Relaxed surfaces of Th3Na3Ba2F18 (Im-3m)

Miller indices refer to the conventional cell with roughly a = 11.6 Å. A slab's termination, or an adsorbate's site, needn't be the most stable one. Unless it was free, the lattice is the bulk crystal's, which may come from another functional.

A (211) slab (12 Ba, 108 F, 18 Na and 18 Th atoms), relaxed in r2SCAN+rVV10 with the first 64 atoms held:
156
Lattice="10.0197 0 0 0 16.3622 0 0 0 29.8454" pbc="T T F"
F 9.235 4.097 12.499
F 9.235 12.265 12.499
Ba 1.67 0 12.631
F 6.68 3.073 12.631
Na 1.67 4.091 12.631
Ba 1.67 8.181 12.631
F 4.316 8.181 12.638
F 9.044 8.181 12.623
Na 1.67 12.272 12.631
F 6.68 13.289 12.631
F 4.124 4.097 12.762
F 4.124 12.265 12.762
F 9.189 1.536 13.518
F 9.189 14.826 13.518
F 7.464 6.247 13.74
F 7.464 10.115 13.74
Na 5.01 6.136 13.811
Na 5.01 10.226 13.811
F 2.545 2.163 13.879
Th 4.839 2.254 13.932
F 2.555 6.018 13.872
F 2.555 10.344 13.872
Th 4.839 14.108 13.932
F 2.545 14.2 13.879
F 4.171 0 14.405
F 0 6.645 14.693
F 0 9.717 14.693
Th 8.179 8.181 14.751
F 5.885 8.181 14.857
F 0.976 4.084 14.989
F 5.704 4.097 14.996
Ba 8.35 4.091 14.992
F 0.976 12.278 14.989
F 5.704 12.265 14.996
Ba 8.35 12.272 14.992
F 0.795 0 15.128
Th 8.52 0 15.234
F 6.68 1.536 15.292
F 6.68 14.826 15.292
F 2.509 8.181 15.58
F 4.124 2.163 16.113
Th 1.841 5.927 16.052
F 4.135 6.018 16.105
F 4.135 10.344 16.105
Th 1.841 10.435 16.052
F 4.124 14.2 16.113
F 9.235 1.934 16.244
Na 1.67 2.045 16.173
Na 1.67 14.317 16.173
F 9.235 14.428 16.244
F 7.511 6.645 16.467
F 7.511 9.717 16.467
F 2.555 4.084 17.222
F 2.555 12.278 17.222
F 2.364 0 17.347
Ba 5.01 0 17.354
F 7.656 0 17.361
Na 5.01 4.091 17.354
F 0 5.108 17.354
Ba 5.01 8.181 17.354
F 0 11.254 17.354
Na 5.01 12.272 17.354
F 7.464 4.084 17.486
F 7.464 12.278 17.486
Ba 8.549 0 7.336
Ba 7.768 8.181 7.767
F 0.845 0 7.887
Na 8.606 4.025 8.057
F 3.453 5.256 8.13
F 3.453 11.106 8.13
Na 8.606 12.338 8.057
F 6.14 0 8.173
F 0.786 3.892 8.314
F 0.786 12.47 8.314
F 9.392 6.265 8.365
F 9.392 10.097 8.365
F 1.614 8.181 8.528
F 5.803 6.765 8.837
F 5.803 9.597 8.837
Na 1.566 1.795 9.067
F 3.95 1.912 9.058
F 8.931 1.931 9.073
Th 1.564 5.839 9.064
Th 1.564 10.523 9.064
F 8.931 14.432 9.073
F 3.95 14.45 9.058
Na 1.566 14.568 9.067
Th 4.816 0 9.995
Ba 4.982 4.147 10.109
Ba 4.982 12.215 10.109
F 2.5 0 10.177
F 6.398 1.842 10.2
F 7.79 4.195 10.195
F 7.79 12.167 10.195
F 6.398 14.52 10.2
F 3.263 6.844 10.436
F 7.582 8.181 10.383
F 3.263 9.518 10.436
F 2.377 4.298 10.498
F 2.377 12.064 10.498
Th 5.257 8.181 10.563
F 0.556 6.341 11.034
F 0.556 10.022 11.034
F 9.279 0 11.075
F 0.735 2.208 11.275
Th 8.461 2.218 11.322
Th 8.461 14.144 11.322
F 0.735 14.154 11.275
Na 8.298 6.114 11.549
F 5.895 6.208 11.549
F 5.895 10.154 11.549
Na 8.298 10.249 11.549
F 4.137 1.434 11.818
F 4.137 14.928 11.818
F 2.595 6.614 18.266
F 2.595 9.748 18.266
F 5.799 5.988 18.451
F 5.799 10.374 18.451
F 0.892 1.968 18.565
Na 8.46 1.977 18.574
F 0.892 14.394 18.565
Na 8.46 14.386 18.574
Th 8.105 5.884 18.74
Th 8.105 10.479 18.74
F 7.444 8.181 18.924
F 3.661 1.353 19.101
F 3.661 15.009 19.101
F 6.258 1.777 19.357
F 6.258 14.585 19.357
Th 1.649 0 19.49
F 4.387 3.976 19.508
F 4.387 12.386 19.508
F 9.465 0 19.694
F 9.072 3.998 19.663
F 9.072 12.364 19.663
Ba 1.64 4.152 19.799
Th 1.771 8.181 19.794
Ba 1.64 12.21 19.799
F 4.148 8.181 19.867
F 0.043 6.582 19.969
F 0.043 9.78 19.969
Na 4.822 6.049 20.57
Na 4.822 10.313 20.57
F 7.082 5.789 20.679
F 7.082 10.573 20.679
Th 4.771 2.275 20.996
F 2.509 6.409 20.98
F 2.509 9.954 20.98
Th 4.771 14.087 20.996
F 2.239 1.657 21.082
F 2.239 14.706 21.082
F 4.587 0 21.548
F 3.578 3.893 21.906
F 3.578 12.469 21.906
F 6.369 2.604 22.323
F 6.369 13.759 22.323

A (211) slab (12 Ba, 108 F, 18 Na and 18 Th atoms), relaxed in r2SCAN+rVV10:
156
Lattice="10.0197 0 0 0 16.3622 0 0 0 29.9773" pbc="T T F"
F 5.055 6.261 6.557
F 3.609 8.689 7.414
F 7.622 13.445 7.407
F 7.124 2.817 7.555
F 8.58 0.093 7.827
F 7.399 9.218 7.799
Th 5.598 7.953 7.948
Ba 5.086 4.2 8.178
F 6.973 6.178 8.405
F 0.684 1.826 8.85
F 0.657 14.726 8.865
F 1.113 6.04 9.049
Th 8.511 2.005 9.123
F 0.984 10.358 9.1
Th 8.481 14.428 9.073
Na 8.837 10.281 9.203
F 4.421 6.519 9.275
F 4.274 1.834 9.432
Na 8.974 6.166 9.367
F 4.331 15.077 9.625
Ba 2.092 8.258 9.656
F 4.991 9.027 9.788
F 9.227 4.052 9.929
F 9.23 12.407 9.899
Ba 2.15 0.056 10.131
F 6.678 3.1 10.246
F 9.239 8.215 10.254
Na 1.677 12.051 10.331
Na 1.644 4.409 10.445
F 6.778 13.51 10.384
F 4.045 4.257 10.555
F 3.998 12.162 10.63
F 7.409 6.341 11.225
F 7.466 10.13 11.191
F 9.156 1.924 11.344
F 9.171 14.599 11.33
F 2.535 2.235 11.549
F 2.499 14.271 11.522
Th 4.809 2.357 11.632
Na 4.96 6.189 11.63
F 2.543 6.377 11.611
F 2.543 10.041 11.607
Na 5.029 10.327 11.615
Th 4.784 14.029 11.552
F 4.324 0.071 12.021
Th 8.187 8.241 12.315
F 9.874 6.557 12.411
F 5.853 8.225 12.441
F 0.845 0.081 12.548
F 9.88 9.892 12.454
F 1.037 4.196 12.607
Ba 8.386 4.166 12.636
F 1.068 12.262 12.566
Ba 8.413 12.317 12.581
F 5.743 4.181 12.651
F 5.804 12.285 12.679
Th 8.599 0.048 12.814
F 6.71 1.568 12.802
F 6.641 15.016 12.789
F 2.668 8.234 13.623
Th 1.817 6.047 13.749
Th 1.835 10.443 13.736
Na 1.643 2.098 13.834
F 4.129 2.229 13.799
F 4.13 6.021 13.791
F 4.139 10.467 13.783
F 4.106 14.21 13.753
Na 1.661 14.359 13.809
F 9.252 1.977 13.912
F 9.255 14.494 13.906
F 7.522 6.669 13.999
F 7.506 9.777 14.007
F 2.523 4.161 14.872
F 2.496 12.314 14.888
F 2.345 0.053 15.024
F 7.674 0.053 14.953
Na 5.01 4.173 14.989
F 0 5.13 14.989
Ba 5.01 8.249 14.989
F 0 11.306 14.989
Na 5.01 12.317 14.989
Ba 5.01 16.352 14.989
F 7.496 4.161 15.105
F 7.524 12.314 15.089
F 2.498 6.669 15.978
F 2.514 9.777 15.97
F 0.768 1.977 16.065
Na 8.376 2.098 16.143
F 0.765 14.494 16.071
F 5.891 2.229 16.179
F 5.89 6.021 16.187
Th 8.203 6.047 16.229
Th 8.185 10.443 16.241
F 5.881 10.467 16.194
F 5.914 14.21 16.224
Na 8.359 14.359 16.168
F 7.352 8.234 16.355
Th 1.421 0.048 17.164
F 3.31 1.568 17.175
F 3.378 15.016 17.188
Ba 1.634 4.166 17.341
F 4.277 4.181 17.326
F 4.216 12.285 17.298
F 9.174 0.081 17.429
F 8.983 4.196 17.37
Ba 1.606 12.317 17.397
F 8.951 12.262 17.411
F 4.167 8.225 17.537
F 0.14 9.892 17.523
F 0.146 6.557 17.566
Th 1.832 8.241 17.662
F 5.696 0.071 17.957
Th 5.211 2.357 18.346
Na 5.06 6.189 18.347
F 7.485 2.235 18.428
F 7.476 6.377 18.367
F 7.477 10.041 18.37
Na 4.991 10.327 18.362
Th 5.236 14.029 18.425
F 7.521 14.271 18.455
F 0.864 1.924 18.633
F 0.849 14.599 18.647
F 2.61 6.341 18.752
F 2.553 10.13 18.786
F 6.022 12.162 19.347
F 5.975 4.257 19.422
Na 8.376 4.409 19.532
Na 8.342 12.051 19.646
F 3.241 13.51 19.593
F 3.341 3.1 19.731
F 0.781 8.215 19.723
Ba 7.869 0.056 19.846
F 0.793 4.052 20.048
F 0.79 12.407 20.079
F 5.028 9.027 20.189
Ba 7.928 8.258 20.322
F 5.689 15.077 20.352
F 5.746 1.834 20.545
Na 1.045 6.166 20.61
F 5.599 6.519 20.703
Na 1.183 10.281 20.774
Th 1.509 2.005 20.854
F 8.907 6.04 20.928
F 9.036 10.358 20.878
Th 1.539 14.428 20.904
F 9.335 1.826 21.128
F 9.363 14.726 21.112
F 3.047 6.178 21.572
Ba 4.934 4.2 21.8
Th 4.422 7.953 22.029
F 1.44 0.093 22.151
F 2.621 9.218 22.178
F 2.895 2.817 22.422
F 6.411 8.689 22.563
F 2.398 13.445 22.571
F 4.964 6.261 23.421

A (100) slab (8 Ba, 72 F, 12 Na and 12 Th atoms), relaxed in r2SCAN+rVV10 with the first 36 atoms held:
104
Lattice="11.5698 0 0 0 11.5698 0 0 0 27.3787" pbc="T T F"
Th 3.188 0 12.326
Th 8.382 0 12.326
F 2.173 2.173 12.326
F 9.397 2.173 12.326
Na 5.785 2.892 12.326
Th 0 3.188 12.326
Na 2.892 5.785 12.326
Na 8.677 5.785 12.326
Th 0 8.382 12.326
Na 5.785 8.677 12.326
F 2.173 9.397 12.326
F 9.397 9.397 12.326
F 4.426 1.368 13.694
F 7.144 1.368 13.694
F 1.368 4.426 13.694
F 4.417 4.417 13.685
F 7.153 4.417 13.685
F 10.202 4.426 13.694
F 1.368 7.144 13.694
F 10.202 7.144 13.694
F 4.417 7.153 13.685
F 7.153 7.153 13.685
F 4.426 10.202 13.694
F 7.144 10.202 13.694
F 2.173 0 14.499
F 9.397 0 14.499
F 0 2.173 14.499
F 0 9.397 14.499
Th 5.785 5.785 14.923
Na 5.785 0 15.219
Ba 2.892 2.892 15.219
Ba 8.677 2.892 15.219
Na 0 5.785 15.219
Ba 2.892 8.677 15.219
Ba 8.677 8.677 15.219
Th 0 0 15.514
F 1.458 1.458 8.031
F 10.112 1.458 8.031
F 1.458 10.112 8.031
F 10.112 10.112 8.031
F 5.785 3.712 8.738
F 3.712 5.785 8.738
F 7.857 5.785 8.738
F 5.785 7.857 8.738
Th 0 0 8.976
Ba 3.047 3.047 9.284
Ba 8.523 3.047 9.284
Ba 3.047 8.523 9.284
Ba 8.523 8.523 9.284
Na 5.785 0 9.741
Na 0 5.785 9.741
Th 5.785 5.785 9.799
F 2.071 0 10.283
F 9.498 0 10.283
F 0 2.071 10.283
F 0 9.498 10.283
F 4.401 1.392 10.904
F 7.169 1.392 10.904
F 1.392 4.401 10.904
F 10.178 4.401 10.904
F 1.392 7.169 10.904
F 10.178 7.169 10.904
F 4.401 10.178 10.904
F 7.169 10.178 10.904
F 4.396 4.396 11.063
F 7.174 4.396 11.063
F 4.396 7.174 11.063
F 7.174 7.174 11.063
F 5.785 3.744 16.134
F 3.744 5.785 16.134
F 7.826 5.785 16.134
F 5.785 7.826 16.134
F 4.421 1.4 16.716
F 7.148 1.4 16.716
F 1.4 4.421 16.716
F 10.17 4.421 16.716
F 1.4 7.148 16.716
F 10.17 7.148 16.716
F 4.421 10.17 16.716
F 7.148 10.17 16.716
F 1.37 1.37 16.862
F 10.2 1.37 16.862
F 1.37 10.2 16.862
F 10.2 10.2 16.862
Na 3.026 0 18.029
Na 8.544 0 18.029
Na 0 3.026 18.029
Na 0 8.544 18.029
Th 5.785 2.467 18.253
Th 2.467 5.785 18.253
Th 9.103 5.785 18.253
Th 5.785 9.103 18.253
F 4.27 4.27 18.459
F 7.3 4.27 18.459
F 4.27 7.3 18.459
F 7.3 7.3 18.459
F 4.215 1.469 19.365
F 7.355 1.469 19.365
F 1.469 4.215 19.365
F 10.1 4.215 19.365
F 1.469 7.355 19.365
F 10.1 7.355 19.365
F 4.215 10.1 19.365
F 7.355 10.1 19.365

A (110) slab (8 Ba, 72 F, 12 Na and 12 Th atoms), relaxed in r2SCAN+rVV10 with the first 42 atoms held:
104
Lattice="10.0197 0 0 -3.3399 9.4467 0 0 0 31.1507" pbc="T T F"
F 3.34 2.062 13.533
F 0.831 3.836 13.533
F 5.849 5.61 13.533
F 3.34 7.384 13.533
F 0.785 1.109 13.931
F 5.895 8.337 13.931
Na 8.35 1.181 14.042
Na -1.67 8.266 14.042
F 5.895 1.241 14.159
F 7.475 3.475 14.159
F -0.795 5.972 14.159
F 0.785 8.205 14.159
Th 5.18 3.422 14.251
Th 1.499 6.025 14.251
F 3.34 4.723 15.07
Na 5.01 0 16.087
F 7.464 0.132 16.081
Ba 1.67 2.362 16.087
F 4.316 2.358 16.094
F 9.044 2.365 16.081
F 5.895 4.591 16.094
Na -1.67 4.723 16.087
F 0.785 4.855 16.094
F -2.364 7.081 16.081
F 2.364 7.089 16.094
Ba 5.01 7.085 16.087
F -0.785 9.315 16.081
F 0 0 17.105
Th 8.179 1.301 17.924
Th -1.499 8.145 17.924
F 5.885 1.249 18.015
F 7.464 3.482 18.015
F -0.785 5.965 18.015
F 0.795 8.198 18.015
Na 5.01 3.543 18.133
Na 1.67 5.904 18.133
F 2.555 3.614 18.244
F 4.124 5.833 18.244
F 2.509 0.887 18.642
F 0 2.661 18.642
F 6.68 6.786 18.642
F 4.171 8.56 18.642
F 2.646 0.111 7.808
F 4.374 2.307 7.839
F -0.777 2.532 7.808
F 5.962 4.554 7.839
F 0.717 4.893 7.839
F 7.457 6.915 7.808
F 2.306 7.139 7.839
F 4.034 9.335 7.808
Ba 1.638 2.317 7.853
Ba 5.041 7.13 7.853
Na 5.01 0 7.978
Na -1.67 4.723 7.978
F 3.34 4.723 9.019
Na 8.332 1.194 9.353
Na -1.652 8.253 9.353
Th 5.253 3.371 9.59
Th 1.427 6.076 9.59
F 5.921 1.209 9.83
F 7.514 3.461 9.83
F -0.834 5.986 9.83
F 0.758 8.238 9.83
F 0.791 1.119 10.018
F 5.889 8.328 10.018
F 3.37 2.197 10.54
F 0.948 3.91 10.54
F 5.732 5.537 10.54
F 3.309 7.249 10.54
Ba 5.01 0 11.977
F 7.649 0.004 12.029
Th 1.459 2.064 11.969
F 9.226 2.234 12.029
F 5.734 3.03 11.975
Ba -1.67 4.723 11.977
F 0.945 6.417 11.975
F -2.546 7.213 12.029
Th 5.221 7.383 11.969
F -0.969 9.443 12.029
F 4.16 2.495 20.146
F 5.714 4.693 20.146
F 0.966 4.754 20.146
F 2.52 6.952 20.146
Ba 5.01 0 20.202
F 7.434 1.828 20.168
Th 1.856 2.625 20.189
Ba -1.67 4.723 20.202
Th 4.824 6.822 20.189
F -0.754 7.618 20.168
F 2.6 0.799 21.586
F -0.113 2.717 21.586
F 6.793 6.729 21.586
F 4.08 8.648 21.586
Na 5.008 3.544 22.024
F 2.569 3.634 22.03
F 4.111 5.813 22.03
Na 1.672 5.903 22.024
Th 8.238 1.26 22.254
Th -1.559 8.187 22.254
F 5.982 1.265 22.392
F 7.481 3.385 22.392
F -0.801 6.061 22.392
F 0.698 8.181 22.392
F 0 0 23.224

A (310) slab (12 Ba, 108 F, 18 Na and 18 Th atoms), relaxed in r2SCAN+rVV10 with the first 64 atoms held:
156
Lattice="11.5698 0 0 -5.7849 18.2935 0 0 0 28.5586" pbc="T T F"
F -2.173 8.004 12.241
F 2.173 8.004 12.241
F -1.359 15.5 12.374
F 1.359 15.5 12.374
Na 2.892 1.829 12.473
Na 8.677 1.829 12.473
Ba -2.892 10.976 12.473
Ba 2.892 10.976 12.473
F 4.426 6.452 12.573
F 7.144 6.452 12.573
F -3.612 13.948 12.705
F 3.612 13.948 12.705
F 0 10.066 12.929
F 1.368 0.108 13.341
F 4.417 0.102 13.33
F 7.153 0.102 13.33
F 10.202 0.108 13.341
Th 0 4.293 13.295
Na 5.785 4.573 13.388
F 4.426 9.047 13.438
F 7.144 9.047 13.438
Na 0 13.72 13.388
F 5.785 16.009 13.392
F 2.173 5.256 13.616
F 9.397 5.256 13.616
Th 5.785 13.627 13.668
F 1.368 2.686 14.201
F 4.417 2.697 14.195
F 7.153 2.697 14.195
F 10.202 2.686 14.201
Th 3.188 7.317 14.303
Th 8.382 7.317 14.303
Ba -2.892 16.464 14.303
Ba 2.892 16.464 14.303
F -1.368 11.949 14.405
F 1.368 11.949 14.405
F 4.417 11.938 14.41
F 7.153 11.938 14.41
Th 5.785 1.008 14.937
F -2.173 9.379 14.99
F 2.173 9.379 14.99
Na 0 0.915 15.217
F 4.426 5.587 15.168
F 7.144 5.587 15.168
Na 5.785 10.061 15.217
F 0 16.919 15.213
Th 0 10.342 15.311
F -4.417 14.533 15.275
F -1.368 14.527 15.264
F 1.368 14.527 15.264
F 4.417 14.533 15.275
F 0 4.569 15.677
F 3.612 0.687 15.9
F 7.958 0.687 15.9
F 4.426 8.182 16.033
F 7.144 8.182 16.033
Ba 2.892 3.659 16.132
Ba 8.677 3.659 16.132
Na -2.892 12.805 16.132
Na 2.892 12.805 16.132
F -4.426 17.428 16.231
F 4.426 17.428 16.231
F 2.173 6.63 16.364
F 9.397 6.63 16.364
F 6.118 11.328 7.705
Na -0.14 15.303 8.335
F 5.782 0.961 8.382
Ba 2.982 0.425 8.732
F 3.349 15.868 8.816
Ba 8.457 0.075 8.854
F -1.55 13.762 8.959
F 1.248 13.772 9.017
F 3.669 2.937 9.082
F 7.847 2.898 9.067
Na 8.555 8.889 9.283
F -1.852 16.394 9.364
F -1.417 7.409 9.647
F 5.644 4.849 9.679
F 1.437 7.202 9.809
Th 5.758 11.76 9.753
F 7.14 7.394 9.87
F 1.055 16.414 9.87
Na -0.05 2.555 10.03
Na 0.001 11.977 10.015
Th 5.797 2.611 10.072
F 3.62 12.59 10.054
F -3.658 12.527 10.199
F -1.401 10.02 10.437
Ba 3.117 5.396 10.544
Ba 8.477 5.477 10.538
F 4.515 10.039 10.474
F 1.256 10.065 10.527
F 7.16 10.096 10.454
Th 2.582 14.682 10.595
F 10.152 0.843 10.68
Th -2.702 14.639 10.668
F 1.414 0.941 10.758
F 4.395 0.868 10.801
F 7.17 0.895 10.866
Th 0.028 8.273 11.232
F 1.399 3.627 11.514
F -1.385 12.964 11.544
F 3.634 16.634 11.503
F 10.196 3.479 11.591
F -0.186 5.902 11.565
Na 5.932 8.29 11.581
F 1.369 12.94 11.56
F -3.607 16.63 11.597
F 4.399 3.483 11.723
F 7.141 3.539 11.705
Na 0.005 17.377 11.692
Th 5.802 17.603 11.66
F 5.788 11.814 12.081
F 5.662 2.521 16.776
F 7.234 11.061 16.806
F 1.428 10.975 16.944
F 4.43 10.963 16.859
F -1.422 11.078 16.933
F 1.346 1.735 17
F 10.189 1.719 17.036
Na 5.764 6.636 16.973
F -0.11 8.649 17.016
Th 0.006 15.1 16.987
Na 5.755 15.209 17.337
Th -0.059 6.348 17.387
F -1.703 16.72 17.491
F 1.363 17.002 17.717
F 4.475 13.426 17.885
F 7.131 13.521 17.946
F -1.437 13.839 17.897
F 1.57 13.968 17.879
Th 2.445 0.003 18.011
F -1.336 4.497 18.043
Ba -2.933 9.272 18.034
Th 3.386 18.204 18.02
F 6.87 4.521 18.124
F 1.321 4.563 18.139
Ba 3.188 9.066 18.137
F 5.959 9.357 18.415
Th 5.839 11.748 18.495
F 3.842 3.783 18.634
F 4.321 6.754 18.603
F 7.637 1.632 18.732
Na 0.015 2.713 18.681
F 4.125 16.335 18.716
F 4.571 0.971 18.813
F -1.469 7.218 18.881
F -4.568 16.773 18.852
F 1.361 7.186 18.976
Th 5.785 2.9 19.148
F 10.361 0.912 19.538
Na 2.792 5.601 19.458
F 1.83 1.415 19.557
F 7.681 11.064 19.642
F 4.119 10.939 19.725
F 5.766 3.309 21.215
